Relaxed structures from a DFT study of an adlayer of NO on N-terminated ε-TaN(10-11)

They can include metastable forms and reference structures, such as a clean host or a free molecule. Learned potentials proposed many of the starting structures, and made any amorphous part.

A slab (N53O5Ta48), relaxed in rev-vdW-DF2 with the first 56 atoms held:
106
Lattice="10.7408 0 0 0 10.4199 0 0 0 25" pbc="T T F"
N 3.712 1.023 6
N 9.083 3.628 6
N 3.712 6.233 6
N 9.083 8.838 6
Ta 5.541 0 6.553
Ta 0.17 2.605 6.553
Ta 5.541 5.21 6.553
Ta 0.17 7.815 6.553
Ta 2.224 0 6.961
N 7.594 0.559 6.961
Ta 7.594 2.605 6.961
N 2.224 3.164 6.961
Ta 2.224 5.21 6.961
N 7.594 5.769 6.961
Ta 7.594 7.815 6.961
N 2.224 8.374 6.961
Ta 9.648 0 7.369
Ta 4.277 2.605 7.369
Ta 9.648 5.21 7.369
Ta 4.277 7.815 7.369
N 0.735 1.023 7.922
N 6.106 3.628 7.922
N 0.735 6.233 7.922
N 6.106 8.838 7.922
N 5.292 1.023 8.447
N 10.662 3.628 8.447
N 5.292 6.233 8.447
N 10.662 8.838 8.447
Ta 7.12 0 9
Ta 1.75 2.605 9
Ta 7.12 5.21 9
Ta 1.75 7.815 9
Ta 3.803 0 9.408
N 9.174 0.559 9.408
Ta 9.174 2.605 9.408
N 3.803 3.164 9.408
Ta 3.803 5.21 9.408
N 9.174 5.769 9.408
Ta 9.174 7.815 9.408
N 3.803 8.374 9.408
Ta 0.486 0 9.816
Ta 5.857 2.605 9.816
Ta 0.486 5.21 9.816
Ta 5.857 7.815 9.816
N 2.315 1.023 10.369
N 7.685 3.628 10.369
N 2.315 6.233 10.369
N 7.685 8.838 10.369
N 6.872 1.023 10.894
N 1.501 3.628 10.894
N 6.872 6.233 10.894
N 1.501 8.838 10.894
Ta 8.7 0 11.447
Ta 3.33 2.605 11.447
Ta 8.7 5.21 11.447
Ta 3.33 7.815 11.447
Ta 0.005 2.595 11.83
N 5.391 3.163 11.839
Ta 5.368 5.205 11.827
Ta 10.738 7.815 11.847
N 5.38 8.371 11.85
N 0.015 0.567 11.876
N 0.004 5.773 11.863
Ta 5.386 10.407 11.853
Ta 2.063 0.024 12.279
Ta 7.446 2.597 12.264
Ta 2.064 5.22 12.273
Ta 7.434 7.832 12.276
N 3.902 1.015 12.804
N 9.287 3.609 12.81
N 3.892 6.226 12.808
N 9.278 8.854 12.843
N 8.44 0.996 13.323
N 3.089 3.606 13.287
N 8.403 6.242 13.324
N 3.044 8.804 13.296
Ta 4.992 2.535 13.898
Ta 10.316 5.166 13.937
Ta 4.948 7.743 13.959
Ta 10.32 10.387 14.023
N 6.921 8.433 14.246
Ta 6.904 0.033 14.339
N 1.621 0.636 14.315
N 6.923 3.189 14.251
Ta 6.847 5.206 14.267
N 1.603 5.825 14.295
Ta 1.543 7.816 14.316
Ta 1.609 2.653 14.371
Ta 3.63 5.09 14.692
Ta 3.673 10.317 14.694
Ta 9 2.69 14.787
Ta 8.97 7.787 14.76
N 5.339 0.93 15.147
N 0.087 3.553 15.094
N 5.34 6.075 15.15
N 0.011 8.719 15.12
N 8.593 4.77 15.412
N 9.628 1.014 15.709
O 4.3 3.428 15.679
O 9.498 5.869 15.731
N 4.224 8.668 15.678
O 8.16 1.085 15.839
N 2.832 3.54 15.864
O 2.776 8.805 15.862
N 8.352 8.503 16.48
O 7.9 8.856 17.504

A slab (N54O6Ta48), relaxed in rev-vdW-DF2 with the first 56 atoms held:
108
Lattice="10.7408 0 0 0 10.4199 0 0 0 25" pbc="T T F"
N 3.712 1.023 6
N 9.083 3.628 6
N 3.712 6.233 6
N 9.083 8.838 6
Ta 5.541 0 6.553
Ta 0.17 2.605 6.553
Ta 5.541 5.21 6.553
Ta 0.17 7.815 6.553
Ta 2.224 0 6.961
N 7.594 0.559 6.961
Ta 7.594 2.605 6.961
N 2.224 3.164 6.961
Ta 2.224 5.21 6.961
N 7.594 5.769 6.961
Ta 7.594 7.815 6.961
N 2.224 8.374 6.961
Ta 9.648 0 7.369
Ta 4.277 2.605 7.369
Ta 9.648 5.21 7.369
Ta 4.277 7.815 7.369
N 0.735 1.023 7.922
N 6.106 3.628 7.922
N 0.735 6.233 7.922
N 6.106 8.838 7.922
N 5.292 1.023 8.447
N 10.662 3.628 8.447
N 5.292 6.233 8.447
N 10.662 8.838 8.447
Ta 7.12 0 9
Ta 1.75 2.605 9
Ta 7.12 5.21 9
Ta 1.75 7.815 9
Ta 3.803 0 9.408
N 9.174 0.559 9.408
Ta 9.174 2.605 9.408
N 3.803 3.164 9.408
Ta 3.803 5.21 9.408
N 9.174 5.769 9.408
Ta 9.174 7.815 9.408
N 3.803 8.374 9.408
Ta 0.486 0 9.816
Ta 5.857 2.605 9.816
Ta 0.486 5.21 9.816
Ta 5.857 7.815 9.816
N 2.315 1.023 10.369
N 7.685 3.628 10.369
N 2.315 6.233 10.369
N 7.685 8.838 10.369
N 6.872 1.023 10.894
N 1.501 3.628 10.894
N 6.872 6.233 10.894
N 1.501 8.838 10.894
Ta 8.7 0 11.447
Ta 3.33 2.605 11.447
Ta 8.7 5.21 11.447
Ta 3.33 7.815 11.447
N 0.003 0.556 11.835
Ta 10.735 2.602 11.835
Ta 0.025 7.772 11.822
N 5.407 8.348 11.847
Ta 5.374 10.408 11.833
N 5.394 3.215 11.877
Ta 5.354 5.241 11.888
N 0.013 5.736 11.872
Ta 2.067 0.012 12.245
Ta 7.451 2.593 12.241
Ta 2.054 5.193 12.28
Ta 7.497 7.812 12.267
N 3.768 6.304 12.717
N 3.923 1.026 12.815
N 9.268 3.613 12.817
N 9.3 8.798 12.778
N 8.442 1.015 13.325
N 3.073 8.879 13.326
N 3.127 3.646 13.427
N 8.437 6.146 13.378
N 5.66 5.786 13.925
Ta 4.938 7.839 13.857
Ta 10.335 10.326 13.89
Ta 10.287 5.129 14.006
N 7.031 3.173 14.148
N 1.542 0.532 14.219
Ta 5.005 2.514 14.191
Ta 1.577 7.758 14.24
N 6.932 8.319 14.246
Ta 6.918 10.349 14.235
Ta 1.509 2.55 14.289
N 1.587 5.724 14.297
Ta 3.6 0.07 14.737
Ta 8.968 2.492 14.811
Ta 3.724 5.374 14.757
Ta 9.07 7.838 14.769
N 0.164 8.701 15.081
N 5.475 0.827 15.154
N 10.727 3.426 15.151
Ta 7.096 4.91 15.211
N 3.233 2.067 15.426
N 3.451 7.338 15.376
N 8.639 9.907 15.394
N 5.123 4.049 15.643
O 9.573 0.566 15.692
O 4.222 8.532 15.694
N 9.752 6.221 15.761
O 8.29 6.398 16.027
O 3.135 1.064 16.398
N 7.904 3.711 16.458
O 4.072 4.519 16.5
O 8.142 2.435 16.663

A slab (N54O6Ta48), relaxed in rev-vdW-DF2 with the first 56 atoms held:
108
Lattice="10.7408 0 0 0 10.4199 0 0 0 25" pbc="T T F"
N 3.712 1.023 6
N 9.083 3.628 6
N 3.712 6.233 6
N 9.083 8.838 6
Ta 5.541 0 6.553
Ta 0.17 2.605 6.553
Ta 5.541 5.21 6.553
Ta 0.17 7.815 6.553
Ta 2.224 0 6.961
N 7.594 0.559 6.961
Ta 7.594 2.605 6.961
N 2.224 3.164 6.961
Ta 2.224 5.21 6.961
N 7.594 5.769 6.961
Ta 7.594 7.815 6.961
N 2.224 8.374 6.961
Ta 9.648 0 7.369
Ta 4.277 2.605 7.369
Ta 9.648 5.21 7.369
Ta 4.277 7.815 7.369
N 0.735 1.023 7.922
N 6.106 3.628 7.922
N 0.735 6.233 7.922
N 6.106 8.838 7.922
N 5.292 1.023 8.447
N 10.662 3.628 8.447
N 5.292 6.233 8.447
N 10.662 8.838 8.447
Ta 7.12 0 9
Ta 1.75 2.605 9
Ta 7.12 5.21 9
Ta 1.75 7.815 9
Ta 3.803 0 9.408
N 9.174 0.559 9.408
Ta 9.174 2.605 9.408
N 3.803 3.164 9.408
Ta 3.803 5.21 9.408
N 9.174 5.769 9.408
Ta 9.174 7.815 9.408
N 3.803 8.374 9.408
Ta 0.486 0 9.816
Ta 5.857 2.605 9.816
Ta 0.486 5.21 9.816
Ta 5.857 7.815 9.816
N 2.315 1.023 10.369
N 7.685 3.628 10.369
N 2.315 6.233 10.369
N 7.685 8.838 10.369
N 6.872 1.023 10.894
N 1.501 3.628 10.894
N 6.872 6.233 10.894
N 1.501 8.838 10.894
Ta 8.7 0 11.447
Ta 3.33 2.605 11.447
Ta 8.7 5.21 11.447
Ta 3.33 7.815 11.447
Ta 5.361 0.004 11.813
N 0 0.558 11.832
Ta 10.734 2.604 11.826
Ta 5.349 5.208 11.77
Ta 0.003 7.782 11.807
N 5.388 8.378 11.835
N 5.386 3.185 11.87
N 0.007 5.751 11.883
Ta 2.059 0.009 12.243
Ta 7.447 2.601 12.236
Ta 2.074 5.204 12.306
Ta 7.456 7.808 12.268
N 3.899 1.02 12.802
N 9.273 3.62 12.815
N 3.936 6.238 12.784
N 9.286 8.797 12.784
N 8.445 1.04 13.31
N 3.045 8.874 13.309
N 3.094 3.652 13.432
N 8.339 6.1 13.4
Ta 4.949 7.876 13.895
Ta 10.319 10.344 13.891
Ta 10.261 5.149 14.022
Ta 4.971 2.524 14.149
N 7.011 3.175 14.145
N 1.533 0.529 14.212
Ta 1.533 7.792 14.229
N 6.952 8.412 14.211
Ta 6.91 10.397 14.224
Ta 1.51 2.551 14.279
N 1.568 5.783 14.292
Ta 3.58 0.059 14.742
Ta 8.968 2.526 14.791
Ta 9.023 7.894 14.78
Ta 3.707 5.455 14.884
N 5.513 6.322 14.979
N 5.446 0.828 15.135
N 10.737 3.452 15.137
Ta 7.015 4.966 15.104
N 0.115 8.737 15.077
N 3.211 2.061 15.42
N 3.24 7.445 15.439
N 8.623 9.966 15.401
N 5.173 3.93 15.635
O 9.563 0.616 15.694
N 9.716 6.257 15.736
O 4.114 8.562 15.72
O 8.275 6.412 15.995
O 3.12 1.063 16.396
N 7.974 3.867 16.411
O 4.134 4.404 16.468
O 8.144 2.579 16.632

A slab (N54O6Ta48), relaxed in rev-vdW-DF2 with the first 56 atoms held:
108
Lattice="10.7408 0 0 0 10.4199 0 0 0 25" pbc="T T F"
N 3.712 1.023 6
N 9.083 3.628 6
N 3.712 6.233 6
N 9.083 8.838 6
Ta 5.541 0 6.553
Ta 0.17 2.605 6.553
Ta 5.541 5.21 6.553
Ta 0.17 7.815 6.553
Ta 2.224 0 6.961
N 7.594 0.559 6.961
Ta 7.594 2.605 6.961
N 2.224 3.164 6.961
Ta 2.224 5.21 6.961
N 7.594 5.769 6.961
Ta 7.594 7.815 6.961
N 2.224 8.374 6.961
Ta 9.648 0 7.369
Ta 4.277 2.605 7.369
Ta 9.648 5.21 7.369
Ta 4.277 7.815 7.369
N 0.735 1.023 7.922
N 6.106 3.628 7.922
N 0.735 6.233 7.922
N 6.106 8.838 7.922
N 5.292 1.023 8.447
N 10.662 3.628 8.447
N 5.292 6.233 8.447
N 10.662 8.838 8.447
Ta 7.12 0 9
Ta 1.75 2.605 9
Ta 7.12 5.21 9
Ta 1.75 7.815 9
Ta 3.803 0 9.408
N 9.174 0.559 9.408
Ta 9.174 2.605 9.408
N 3.803 3.164 9.408
Ta 3.803 5.21 9.408
N 9.174 5.769 9.408
Ta 9.174 7.815 9.408
N 3.803 8.374 9.408
Ta 0.486 0 9.816
Ta 5.857 2.605 9.816
Ta 0.486 5.21 9.816
Ta 5.857 7.815 9.816
N 2.315 1.023 10.369
N 7.685 3.628 10.369
N 2.315 6.233 10.369
N 7.685 8.838 10.369
N 6.872 1.023 10.894
N 1.501 3.628 10.894
N 6.872 6.233 10.894
N 1.501 8.838 10.894
Ta 8.7 0 11.447
Ta 3.33 2.605 11.447
Ta 8.7 5.21 11.447
Ta 3.33 7.815 11.447
N 0.004 0.559 11.834
Ta 10.73 2.605 11.828
Ta 0.025 7.78 11.825
N 5.412 8.348 11.848
Ta 5.377 10.409 11.832
N 5.388 3.206 11.871
Ta 5.355 5.228 11.874
N 0.012 5.741 11.87
Ta 2.07 0.014 12.242
Ta 7.44 2.605 12.253
Ta 2.054 5.19 12.28
Ta 7.503 7.812 12.278
N 3.776 6.283 12.748
N 3.93 1.036 12.812
N 9.266 3.624 12.814
N 9.297 8.813 12.77
N 8.436 1.031 13.323
N 3.081 8.888 13.319
N 3.107 3.647 13.394
N 8.462 6.131 13.43
N 5.722 5.783 13.825
Ta 4.951 7.852 13.857
Ta 10.337 10.351 13.892
Ta 10.331 5.135 13.961
N 1.543 0.535 14.208
Ta 5.027 2.543 14.165
N 7.001 3.242 14.169
Ta 1.578 7.784 14.245
Ta 6.916 10.362 14.235
Ta 1.512 2.559 14.267
N 1.615 5.738 14.31
N 6.939 8.323 14.259
Ta 3.609 0.083 14.727
Ta 3.745 5.426 14.749
Ta 8.962 2.538 14.78
Ta 9.088 7.88 14.787
N 5.483 0.856 15.146
N 10.739 3.46 15.131
N 0.179 8.727 15.108
Ta 7.184 5.125 15.196
N 3.204 2.058 15.413
N 3.44 7.374 15.372
N 8.643 9.926 15.385
O 9.559 0.603 15.682
N 4.685 3.967 15.714
O 4.23 8.551 15.694
O 9.823 6.222 15.791
N 8.4 6.522 16.071
O 5.365 5.176 16.225
O 3.123 1.061 16.387
N 8.011 3.862 16.413
O 8.176 2.577 16.63

A slab (N54O6Ta48), relaxed in rev-vdW-DF2 with the first 56 atoms held:
108
Lattice="10.7408 0 0 0 10.4199 0 0 0 25" pbc="T T F"
N 3.712 1.023 6
N 9.083 3.628 6
N 3.712 6.233 6
N 9.083 8.838 6
Ta 5.541 0 6.553
Ta 0.17 2.605 6.553
Ta 5.541 5.21 6.553
Ta 0.17 7.815 6.553
Ta 2.224 0 6.961
N 7.594 0.559 6.961
Ta 7.594 2.605 6.961
N 2.224 3.164 6.961
Ta 2.224 5.21 6.961
N 7.594 5.769 6.961
Ta 7.594 7.815 6.961
N 2.224 8.374 6.961
Ta 9.648 0 7.369
Ta 4.277 2.605 7.369
Ta 9.648 5.21 7.369
Ta 4.277 7.815 7.369
N 0.735 1.023 7.922
N 6.106 3.628 7.922
N 0.735 6.233 7.922
N 6.106 8.838 7.922
N 5.292 1.023 8.447
N 10.662 3.628 8.447
N 5.292 6.233 8.447
N 10.662 8.838 8.447
Ta 7.12 0 9
Ta 1.75 2.605 9
Ta 7.12 5.21 9
Ta 1.75 7.815 9
Ta 3.803 0 9.408
N 9.174 0.559 9.408
Ta 9.174 2.605 9.408
N 3.803 3.164 9.408
Ta 3.803 5.21 9.408
N 9.174 5.769 9.408
Ta 9.174 7.815 9.408
N 3.803 8.374 9.408
Ta 0.486 0 9.816
Ta 5.857 2.605 9.816
Ta 0.486 5.21 9.816
Ta 5.857 7.815 9.816
N 2.315 1.023 10.369
N 7.685 3.628 10.369
N 2.315 6.233 10.369
N 7.685 8.838 10.369
N 6.872 1.023 10.894
N 1.501 3.628 10.894
N 6.872 6.233 10.894
N 1.501 8.838 10.894
Ta 8.7 0 11.447
Ta 3.33 2.605 11.447
Ta 8.7 5.21 11.447
Ta 3.33 7.815 11.447
N 0.004 0.56 11.83
Ta 10.732 2.605 11.828
Ta 0.026 7.778 11.827
N 5.412 8.348 11.848
Ta 5.378 10.408 11.834
N 5.389 3.206 11.867
Ta 5.349 5.227 11.86
N 0.009 5.742 11.875
Ta 2.072 0.015 12.241
Ta 7.444 2.603 12.247
Ta 2.048 5.192 12.284
Ta 7.499 7.814 12.275
N 3.774 6.286 12.745
N 3.933 1.037 12.814
N 9.268 3.622 12.819
N 9.301 8.808 12.781
N 8.434 1.03 13.322
N 3.084 8.888 13.32
N 3.115 3.652 13.396
N 8.44 6.129 13.432
N 5.709 5.761 13.811
Ta 4.952 7.85 13.856
Ta 10.34 10.36 13.885
Ta 10.312 5.147 14.012
N 1.551 0.544 14.205
Ta 5.026 2.539 14.162
N 7 3.229 14.159
Ta 1.584 7.783 14.241
Ta 6.919 10.356 14.238
Ta 1.514 2.561 14.267
N 1.619 5.738 14.312
N 6.943 8.32 14.26
Ta 3.609 0.085 14.728
Ta 3.748 5.423 14.749
Ta 8.969 2.528 14.778
Ta 9.12 7.885 14.774
N 5.485 0.854 15.146
N 0 3.442 15.14
Ta 7.171 5.075 15.141
N 0.195 8.759 15.084
N 3.217 2.072 15.414
N 3.443 7.372 15.374
N 8.654 9.935 15.389
O 9.566 0.614 15.686
N 4.717 3.98 15.723
O 4.232 8.549 15.694
N 9.845 6.282 15.764
O 8.383 6.481 16.059
O 5.385 5.209 16.226
O 3.129 1.073 16.387
N 7.99 3.854 16.389
O 8.172 2.577 16.631

A slab (N55O7Ta48), relaxed in rev-vdW-DF2 with the first 56 atoms held:
110
Lattice="10.7408 0 0 0 10.4199 0 0 0 25" pbc="T T F"
N 3.712 1.023 6
N 9.083 3.628 6
N 3.712 6.233 6
N 9.083 8.838 6
Ta 5.541 0 6.553
Ta 0.17 2.605 6.553
Ta 5.541 5.21 6.553
Ta 0.17 7.815 6.553
Ta 2.224 0 6.961
N 7.594 0.559 6.961
Ta 7.594 2.605 6.961
N 2.224 3.164 6.961
Ta 2.224 5.21 6.961
N 7.594 5.769 6.961
Ta 7.594 7.815 6.961
N 2.224 8.374 6.961
Ta 9.648 0 7.369
Ta 4.277 2.605 7.369
Ta 9.648 5.21 7.369
Ta 4.277 7.815 7.369
N 0.735 1.023 7.922
N 6.106 3.628 7.922
N 0.735 6.233 7.922
N 6.106 8.838 7.922
N 5.292 1.023 8.447
N 10.662 3.628 8.447
N 5.292 6.233 8.447
N 10.662 8.838 8.447
Ta 7.12 0 9
Ta 1.75 2.605 9
Ta 7.12 5.21 9
Ta 1.75 7.815 9
Ta 3.803 0 9.408
N 9.174 0.559 9.408
Ta 9.174 2.605 9.408
N 3.803 3.164 9.408
Ta 3.803 5.21 9.408
N 9.174 5.769 9.408
Ta 9.174 7.815 9.408
N 3.803 8.374 9.408
Ta 0.486 0 9.816
Ta 5.857 2.605 9.816
Ta 0.486 5.21 9.816
Ta 5.857 7.815 9.816
N 2.315 1.023 10.369
N 7.685 3.628 10.369
N 2.315 6.233 10.369
N 7.685 8.838 10.369
N 6.872 1.023 10.894
N 1.501 3.628 10.894
N 6.872 6.233 10.894
N 1.501 8.838 10.894
Ta 8.7 0 11.447
Ta 3.33 2.605 11.447
Ta 8.7 5.21 11.447
Ta 3.33 7.815 11.447
N 0.007 0.57 11.825
Ta 10.728 2.616 11.838
N 5.409 8.356 11.83
Ta 5.37 10.41 11.831
N 5.391 3.2 11.873
Ta 5.361 5.229 11.881
N 0.022 5.736 11.876
Ta 0.034 7.77 11.851
Ta 7.441 2.599 12.245
Ta 7.505 7.82 12.25
Ta 2.066 0.006 12.253
Ta 2.065 5.193 12.281
N 3.785 6.296 12.705
N 3.908 1.005 12.825
N 9.257 3.627 12.825
N 9.31 8.822 12.79
N 8.421 1.032 13.32
N 8.466 6.182 13.348
N 3.068 8.841 13.35
N 3.127 3.621 13.412
Ta 4.967 7.821 13.83
N 5.682 5.743 13.9
Ta 10.309 10.4 13.861
Ta 10.293 5.149 14.007
N 1.519 0.554 14.214
Ta 4.981 2.483 14.194
N 7.004 3.162 14.162
N 6.938 8.324 14.231
Ta 6.9 10.36 14.231
Ta 1.498 2.574 14.298
N 1.624 5.67 14.297
Ta 1.629 7.706 14.367
Ta 9.004 7.851 14.745
Ta 3.543 0.03 14.771
Ta 8.955 2.502 14.817
Ta 3.741 5.37 14.763
N 0.12 8.835 15.123
N 5.434 0.789 15.157
N 10.706 3.453 15.158
Ta 7.045 4.878 15.263
N 3.217 2.051 15.429
N 3.601 7.298 15.379
N 8.62 9.915 15.39
O 9.543 0.575 15.691
N 5.077 4.027 15.666
O 4.31 8.502 15.696
N 9.709 6.285 15.776
O 8.226 6.411 15.997
N 1.029 8.848 16.207
O 3.094 1.062 16.408
N 7.876 3.689 16.489
O 3.988 4.449 16.495
O 1.259 7.55 16.451
O 8.164 2.425 16.683

A slab (N55O7Ta48), relaxed in rev-vdW-DF2 with the first 56 atoms held:
110
Lattice="10.7408 0 0 0 10.4199 0 0 0 25" pbc="T T F"
N 3.712 1.023 6
N 9.083 3.628 6
N 3.712 6.233 6
N 9.083 8.838 6
Ta 5.541 0 6.553
Ta 0.17 2.605 6.553
Ta 5.541 5.21 6.553
Ta 0.17 7.815 6.553
Ta 2.224 0 6.961
N 7.594 0.559 6.961
Ta 7.594 2.605 6.961
N 2.224 3.164 6.961
Ta 2.224 5.21 6.961
N 7.594 5.769 6.961
Ta 7.594 7.815 6.961
N 2.224 8.374 6.961
Ta 9.648 0 7.369
Ta 4.277 2.605 7.369
Ta 9.648 5.21 7.369
Ta 4.277 7.815 7.369
N 0.735 1.023 7.922
N 6.106 3.628 7.922
N 0.735 6.233 7.922
N 6.106 8.838 7.922
N 5.292 1.023 8.447
N 10.662 3.628 8.447
N 5.292 6.233 8.447
N 10.662 8.838 8.447
Ta 7.12 0 9
Ta 1.75 2.605 9
Ta 7.12 5.21 9
Ta 1.75 7.815 9
Ta 3.803 0 9.408
N 9.174 0.559 9.408
Ta 9.174 2.605 9.408
N 3.803 3.164 9.408
Ta 3.803 5.21 9.408
N 9.174 5.769 9.408
Ta 9.174 7.815 9.408
N 3.803 8.374 9.408
Ta 0.486 0 9.816
Ta 5.857 2.605 9.816
Ta 0.486 5.21 9.816
Ta 5.857 7.815 9.816
N 2.315 1.023 10.369
N 7.685 3.628 10.369
N 2.315 6.233 10.369
N 7.685 8.838 10.369
N 6.872 1.023 10.894
N 1.501 3.628 10.894
N 6.872 6.233 10.894
N 1.501 8.838 10.894
Ta 8.7 0 11.447
Ta 3.33 2.605 11.447
Ta 8.7 5.21 11.447
Ta 3.33 7.815 11.447
N 0.007 0.559 11.83
Ta 0.001 2.603 11.832
Ta 0.03 7.774 11.838
N 5.405 8.351 11.843
Ta 5.373 10.408 11.83
N 5.396 3.208 11.883
Ta 5.362 5.237 11.883
N 0.019 5.739 11.868
Ta 2.067 0.004 12.249
Ta 7.454 2.598 12.237
Ta 2.073 5.191 12.266
Ta 7.49 7.813 12.262
N 3.784 6.301 12.709
N 3.92 1.018 12.816
N 9.273 3.611 12.803
N 9.3 8.812 12.779
N 8.44 1.02 13.326
N 3.144 3.636 13.419
N 8.455 6.143 13.447
N 3.038 8.854 13.36
Ta 10.339 5.11 13.931
N 5.676 5.793 13.918
Ta 4.933 7.84 13.85
Ta 10.343 10.357 13.874
N 1.54 0.543 14.224
Ta 5.011 2.526 14.192
N 7.052 3.188 14.155
Ta 6.902 10.365 14.226
Ta 1.528 2.56 14.289
N 1.621 5.672 14.261
N 6.931 8.329 14.253
Ta 1.556 7.722 14.355
Ta 3.601 0.069 14.733
Ta 9.031 7.927 14.733
Ta 8.989 2.508 14.794
Ta 3.739 5.37 14.753
N 0.005 3.457 15.144
N 0.094 8.744 15.076
N 5.475 0.835 15.155
Ta 7.149 4.938 15.158
N 3.239 2.074 15.431
N 3.489 7.322 15.382
N 8.613 9.919 15.405
N 5.164 4.051 15.63
O 9.553 0.569 15.692
O 4.239 8.524 15.702
N 9.809 6.257 15.851
O 8.415 6.467 16.148
O 3.146 1.064 16.397
N 7.96 3.775 16.433
O 4.14 4.551 16.502
O 1.007 6.855 16.6
O 8.203 2.509 16.673
N 10.598 6.545 16.944

A slab (N55O7Ta48), relaxed in rev-vdW-DF2 with the first 56 atoms held:
110
Lattice="10.7408 0 0 0 10.4199 0 0 0 25" pbc="T T F"
N 3.712 1.023 6
N 9.083 3.628 6
N 3.712 6.233 6
N 9.083 8.838 6
Ta 5.541 0 6.553
Ta 0.17 2.605 6.553
Ta 5.541 5.21 6.553
Ta 0.17 7.815 6.553
Ta 2.224 0 6.961
N 7.594 0.559 6.961
Ta 7.594 2.605 6.961
N 2.224 3.164 6.961
Ta 2.224 5.21 6.961
N 7.594 5.769 6.961
Ta 7.594 7.815 6.961
N 2.224 8.374 6.961
Ta 9.648 0 7.369
Ta 4.277 2.605 7.369
Ta 9.648 5.21 7.369
Ta 4.277 7.815 7.369
N 0.735 1.023 7.922
N 6.106 3.628 7.922
N 0.735 6.233 7.922
N 6.106 8.838 7.922
N 5.292 1.023 8.447
N 10.662 3.628 8.447
N 5.292 6.233 8.447
N 10.662 8.838 8.447
Ta 7.12 0 9
Ta 1.75 2.605 9
Ta 7.12 5.21 9
Ta 1.75 7.815 9
Ta 3.803 0 9.408
N 9.174 0.559 9.408
Ta 9.174 2.605 9.408
N 3.803 3.164 9.408
Ta 3.803 5.21 9.408
N 9.174 5.769 9.408
Ta 9.174 7.815 9.408
N 3.803 8.374 9.408
Ta 0.486 0 9.816
Ta 5.857 2.605 9.816
Ta 0.486 5.21 9.816
Ta 5.857 7.815 9.816
N 2.315 1.023 10.369
N 7.685 3.628 10.369
N 2.315 6.233 10.369
N 7.685 8.838 10.369
N 6.872 1.023 10.894
N 1.501 3.628 10.894
N 6.872 6.233 10.894
N 1.501 8.838 10.894
Ta 8.7 0 11.447
Ta 3.33 2.605 11.447
Ta 8.7 5.21 11.447
Ta 3.33 7.815 11.447
N 0.009 0.566 11.848
Ta 0.023 7.782 11.828
N 5.405 8.342 11.84
Ta 5.378 10.401 11.822
Ta 0 2.609 11.87
N 5.391 3.209 11.88
Ta 5.36 5.237 11.884
N 0.014 5.744 11.857
Ta 2.074 0.011 12.246
Ta 7.452 2.603 12.237
Ta 2.047 5.186 12.288
Ta 7.5 7.818 12.258
N 3.769 6.289 12.714
N 3.938 1.017 12.809
N 9.302 8.82 12.785
N 9.263 3.627 12.854
N 8.446 1.032 13.327
N 8.436 6.2 13.335
N 3.074 8.859 13.323
N 3.106 3.612 13.456
Ta 4.948 7.814 13.842
Ta 10.232 5.221 13.947
N 5.667 5.746 13.925
Ta 10.343 10.344 13.907
N 1.577 0.509 14.239
Ta 5.009 2.49 14.166
N 6.998 3.185 14.15
N 6.932 8.309 14.241
Ta 6.939 10.328 14.213
N 1.55 5.732 14.303
Ta 1.568 7.764 14.254
Ta 1.598 2.487 14.431
Ta 3.661 0.018 14.713
Ta 3.713 5.372 14.747
Ta 8.852 2.489 14.81
Ta 9.06 7.853 14.762
N 5.52 0.812 15.13
N 0.157 8.713 15.097
N 10.67 3.553 15.209
Ta 7.025 4.889 15.289
N 3.335 1.982 15.435
N 3.463 7.323 15.38
N 8.636 9.922 15.402
O 9.559 0.594 15.694
N 5.035 4.055 15.654
O 4.247 8.504 15.689
N 9.703 6.22 15.755
O 8.227 6.407 16.001
O 3.262 0.989 16.406
N 0.15 3.383 16.533
N 7.82 3.663 16.497
O 3.913 4.402 16.47
O 1.114 2.535 16.601
O 8.077 2.382 16.677
